Relaxed structures: Sc2HfSe4

In Sc2HfSe4, every Hf atom was replaced by Ti or Zr. Each began in the structure of Sc2HfSe4, and the atoms and the lattice relaxed within its symmetry.

Sc2HfSe4 (Cmmm), relaxed in MS1 (VASP):
{"group": "Cmmm", "cell": {"a": 7.83, "b": 10.738, "c": 3.784}, "sites": [["Hf", "2c", 0, 0.5, 0.5], ["Sc", "4e", 0.25, 0.25, 0], ["Se", "4g", 0.2461, 0.5, 0], ["Se", "4j", 0, 0.2453, 0.5]]}

Sc2TiSe4 (Cmmm), spin-polarized, relaxed in r2SCAN (our DFT code) (doubtful):
{"group": "Cmmm", "cell": {"a": 7.729, "b": 10.638, "c": 3.782}, "sites": [["Sc", "4e", 0.25, 0.25, 0], ["Se", "4g", 0.2388, 0.5, 0], ["Se", "4j", 0, 0.2464, 0.5], ["Ti", "2c", 0, 0.5, 0.5]]}

Sc2ZrSe4 (Cmmm), relaxed in r2SCAN (our DFT code):
{"group": "Cmmm", "cell": {"a": 7.766, "b": 10.72, "c": 3.803}, "sites": [["Sc", "4e", 0.25, 0.25, 0], ["Se", "4g", 0.2484, 0, 0], ["Se", "4j", 0, 0.2427, 0.5], ["Zr", "2c", 0, 0.5, 0.5]]}

Sc2ZrSe4 (Cmmm), relaxed in MS1 (VASP):
{"group": "Cmmm", "cell": {"a": 7.837, "b": 10.749, "c": 3.804}, "sites": [["Sc", "4e", 0.25, 0.25, 0], ["Se", "4g", 0.2496, 0, 0], ["Se", "4j", 0, 0.2425, 0.5], ["Zr", "2c", 0, 0.5, 0.5]]}

Sc2TiSe4 (Cmmm), held on the lattice of Sc2HfSe4, spin-polarized, relaxed in PBEsol (our DFT code):
{"group": "Cmmm", "cell": {"a": 7.66, "b": 10.565, "c": 3.728}, "sites": [["Sc", "4e", 0.25, 0.25, 0], ["Se", "4g", 0.2406, 0.5, 0], ["Se", "4j", 0, 0.2476, 0.5], ["Ti", "2c", 0, 0.5, 0.5]]}

Sc2TiSe4 (Cmmm), held on the lattice of Sc2HfSe4, spin-polarized, relaxed in r2SCAN (our DFT code):
{"group": "Cmmm", "cell": {"a": 7.756, "b": 10.72, "c": 3.788}, "sites": [["Sc", "4e", 0.25, 0.25, 0], ["Se", "4g", 0.2382, 0.5, 0], ["Se", "4j", 0, 0.2476, 0.5], ["Ti", "2c", 0, 0.5, 0.5]]}
